Relaxed crystal structures

GdAg4Si2 (Cmmm), relaxed in r2SCAN:
{"group": "Cmmm", "cell": {"a": 4.154, "b": 14.758, "c": 4.162}, "sites": [["Gd", "2a", 0, 0, 0], ["Ag", "4i", 0, 0.3207, 0], ["Ag", "4j", 0, 0.1791, 0.5], ["Si", "4j", 0, 0.4221, 0.5]]}

GdRh3Si2 (Imma), relaxed in r2SCAN:
{"group": "Imma", "cell": {"a": 7.137, "b": 9.611, "c": 5.54}, "sites": [["Gd", "4e", 0, 0.25, 0.7077], ["Rh", "4c", 0.25, 0.25, 0.25], ["Rh", "8f", 0.2848, 0, 0], ["Si", "8h", 0, 0.0779, 0.1954]]}

GdMg4Ag5 (P4/m), relaxed in r2SCAN:
{"group": "P4/m", "cell": {"a": 7.855, "c": 3.143}, "sites": [["Gd", "1a", 0, 0, 0], ["Mg", "4j", 0.3778, 0.2185, 0], ["Ag", "1d", 0.5, 0.5, 0.5], ["Ag", "4k", 0.0947, 0.3381, 0.5]]}

NaMg4Ag5 (P4/m), no spin, relaxed in r2SCAN:
{"group": "P4/m", "cell": {"a": 7.667, "c": 3.196}, "sites": [["Na", "1a", 0, 0, 0], ["Mg", "4j", 0.3817, 0.2106, 0], ["Ag", "1d", 0.5, 0.5, 0.5], ["Ag", "4k", 0.0993, 0.3334, 0.5]]}

GdMgAg (P-62m), relaxed in r2SCAN:
{"group": "P-62m", "cell": {"a": 7.585, "c": 4.328}, "sites": [["Gd", "3f", 0.5889, 0, 0], ["Mg", "3g", 0.2432, 0, 0.5], ["Ag", "2d", "1/3", "2/3", 0.5], ["Ag", "1a", 0, 0, 0]]}

GdMg8Ag (P21/m), relaxed in r2SCAN:
{"group": "P2_1/m", "cell": {"a": 12.521, "b": 3.151, "c": 11.611, "beta": 87.13}, "sites": [["Gd", "2e", 0.9385, 0.25, 0.8788], ["Mg", "2e", 0.714, 0.75, -0.0041], ["Mg", "2e", 0.5095, 0.25, 0.1142], ["Mg", "2e", 0.3045, 0.75, 0.2389], ["Mg", "2e", 0.1092, 0.25, 0.3827], ["Mg", "2e", 0.8946, 0.75, 0.3472], ["Mg", "2e", 0.7117, 0.25, 0.4881], ["Mg", "2e", 0.5234, 0.75, 0.6155], ["Mg", "2e", 0.3308, 0.25, 0.7399], ["Ag", "2e", 0.1599, 0.75, 0.8541]]}

GdMg5Ag4 (C2/m), relaxed in r2SCAN:
{"group": "C2/m", "cell": {"a": 20.518, "b": 3.257, "c": 14.103, "beta": 121.1}, "sites": [["Gd", "4i", -0.0081, 0, 0.1173], ["Mg", "4i", -0.012, 0, 0.3629], ["Ag", "4i", 0.1198, 0.5, 0.1], ["Ag", "4i", 0.0924, 0.5, 0.3349], ["Ag", "4i", 0.1228, 0.5, 0.8336], ["Ag", "4i", 0.0899, 0.5, 0.5572], ["Mg", "4i", 0.1867, 0, 0.2869], ["Mg", "4i", 0.2003, 0, 0.032], ["Mg", "4i", 0.1877, 0, 0.5156], ["Mg", "4i", 0.1943, 0, 0.7472]]}

Li5GdAg4 (C2/m), relaxed in r2SCAN:
{"group": "C2/m", "cell": {"a": 17.883, "b": 3.704, "c": 12.992, "beta": 122.68}, "sites": [["Gd", "4i", 0.997, 0, 0.1347], ["Li", "4i", 1.0012, 0, 0.3895], ["Ag", "4i", 0.1143, 0.5, 0.0899], ["Ag", "4i", 0.1058, 0.5, 0.3534], ["Ag", "4i", 0.1047, 0.5, 0.7988], ["Ag", "4i", 0.1023, 0.5, 0.5742], ["Li", "4i", 0.2033, 0, 0.2865], ["Li", "4i", 0.2086, 0, 0.0315], ["Li", "4i", 0.2002, 0, 0.5281], ["Li", "4i", 0.1981, 0, 0.7629]]}

Li5GdAg4 (C2/m), relaxed in r2SCAN:
{"group": "C2/m", "cell": {"a": 22.437, "b": 3.428, "c": 10.411, "beta": 116.05}, "sites": [["Gd", "4i", 0.0829, 0, 0.0329], ["Ag", "4i", 0.9758, 0.5, 0.7912], ["Ag", "4i", 0.1288, 0.5, 0.8484], ["Ag", "4i", 0.8091, 0.5, 0.7376], ["Ag", "4i", 0.9255, 0.5, 0.4784], ["Li", "4i", 0.2296, 0, 0.0827], ["Li", "4i", 0.0282, 0, 0.6622], ["Li", "4i", 0.8782, 0, 0.6256], ["Li", "4i", 0.1709, 0, 0.7076], ["Li", "4i", 0.7178, 0, 0.5594]]}

Li6GdAg3 (C2/m), relaxed in r2SCAN:
{"group": "C2/m", "cell": {"a": 19.148, "b": 3.414, "c": 13.623, "beta": 122.15}, "sites": [["Gd", "4i", 0.9963, 0, 0.1296], ["Li", "4i", 0, 0, 0.3675], ["Ag", "4i", 0.1172, 0.5, 0.0897], ["Ag", "4i", 0.1085, 0.5, 0.3502], ["Ag", "4i", 0.1133, 0.5, 0.8152], ["Li", "4i", 0.1003, 0.5, 0.5778], ["Li", "4i", 0.1925, 0, 0.2804], ["Li", "4i", 0.1993, 0, 0.0172], ["Li", "4i", 0.2033, 0, 0.5268], ["Li", "4i", 0.21, 0, 0.7814]]}

Li6GdAg3 (C2/m), relaxed in r2SCAN:
{"group": "C2/m", "cell": {"a": 23.368, "b": 3.401, "c": 10.567, "beta": 116.25}, "sites": [["Gd", "4i", 0.0816, 0, 0.0292], ["Ag", "4i", 0.9734, 0.5, 0.7965], ["Ag", "4i", 0.1349, 0.5, 0.8615], ["Ag", "4i", 0.8083, 0.5, 0.7499], ["Li", "4i", 0.9271, 0.5, 0.4914], ["Li", "4i", 0.2258, 0, 0.0759], ["Li", "4i", 0.0355, 0, 0.6896], ["Li", "4i", 0.8718, 0, 0.6397], ["Li", "4i", 0.1777, 0, 0.7228], ["Li", "4i", 0.7225, 0, 0.564]]}

Li7GdAg2 (C2/m), relaxed in r2SCAN:
{"group": "C2/m", "cell": {"a": 24.703, "b": 3.417, "c": 10.687, "beta": 118.17}, "sites": [["Gd", "4i", 0.0765, 0, 0.0343], ["Ag", "4i", 0.9731, 0.5, 0.7931], ["Li", "4i", 0.1311, 0.5, 0.8501], ["Ag", "4i", 0.8125, 0.5, 0.7533], ["Li", "4i", 0.9233, 0.5, 0.4868], ["Li", "4i", 0.2206, 0, 0.0812], ["Li", "4i", 0.0254, 0, 0.6768], ["Li", "4i", 0.8713, 0, 0.6346], ["Li", "4i", 0.1849, 0, 0.7162], ["Li", "4i", 0.7266, 0, 0.5644]]}

Li8GdAg (C2/m), relaxed in r2SCAN:
{"group": "C2/m", "cell": {"a": 26.342, "b": 3.39, "c": 10.821, "beta": 118.02}, "sites": [["Gd", "4i", 0.0691, 0, 0.0258], ["Ag", "4i", 0.9721, 0.5, 0.7907], ["Li", "4i", 0.1265, 0.5, 0.8534], ["Li", "4i", 0.8131, 0.5, 0.7494], ["Li", "4i", 0.9259, 0.5, 0.4786], ["Li", "4i", 0.2194, 0, 0.068], ["Li", "4i", 0.0228, 0, 0.6784], ["Li", "4i", 0.8826, 0, 0.6351], ["Li", "4i", 0.1798, 0, 0.7229], ["Li", "4i", 0.7161, 0, 0.5533]]}

GdMg8Ag (C2/m), relaxed in r2SCAN:
{"group": "C2/m", "cell": {"a": 27.26, "b": 3.224, "c": 14.837, "beta": 135.45}, "sites": [["Gd", "4i", 0.9939, 0, 0.1095], ["Ag", "4i", 0.1099, 0.5, 0.1587], ["Mg", "4i", 0.1838, 0, 0.1233], ["Mg", "4i", 0.8872, 0.5, 0.1268], ["Mg", "4i", 0.7867, 0, 0.1256], ["Mg", "4i", 0.3147, 0.5, 0.3706], ["Mg", "4i", 0.2153, 0, 0.3738], ["Mg", "4i", 0.1221, 0.5, 0.3858], ["Mg", "4i", 0.0181, 0, 0.371], ["Mg", "4i", 0.9178, 0.5, 0.3775]]}

Li8GdAg (P4mm), relaxed in r2SCAN:
{"group": "P4mm", "cell": {"a": 3.567, "c": 33.973}, "sites": [["Gd", "1a", 0, 0, 0], ["Ag", "1b", 0.5, 0.5, 0.0542], ["Gd", "1a", 0, 0, 0.1101], ["Ag", "1b", 0.5, 0.5, 0.1659], ["Li", "1a", 0, 0, 0.2037], ["Li", "1b", 0.5, 0.5, 0.2489], ["Li", "1a", 0, 0, 0.3002], ["Li", "1b", 0.5, 0.5, 0.3487], ["Li", "1a", 0, 0, 0.3979], ["Li", "1b", 0.5, 0.5, 0.4472], ["Li", "1a", 0, 0, 0.4962], ["Li", "1b", 0.5, 0.5, 0.5452], ["Li", "1a", 0, 0, 0.5939], ["Li", "1b", 0.5, 0.5, 0.643], ["Li", "1a", 0, 0, 0.6922], ["Li", "1b", 0.5, 0.5, 0.7412], ["Li", "1a", 0, 0, 0.7904], ["Li", "1b", 0.5, 0.5, 0.8391], ["Li", "1a", 0, 0, 0.8894], ["Li", "1b", 0.5, 0.5, 0.9334]]}

Li8GdAg (P4/mmm), relaxed in r2SCAN:
{"group": "P4/mmm", "cell": {"a": 3.527, "c": 34.306}, "sites": [["Ag", "1a", 0, 0, 0], ["Gd", "2h", 0.5, 0.5, 0.055], ["Li", "2g", 0, 0, 0.1215], ["Li", "2h", 0.5, 0.5, 0.1666], ["Li", "2g", 0, 0, 0.2172], ["Li", "2h", 0.5, 0.5, 0.266], ["Li", "2g", 0, 0, 0.3155], ["Li", "2h", 0.5, 0.5, 0.3645], ["Li", "2g", 0, 0, 0.4156], ["Li", "2h", 0.5, 0.5, 0.4616], ["Ag", "1b", 0, 0, 0.5]]}
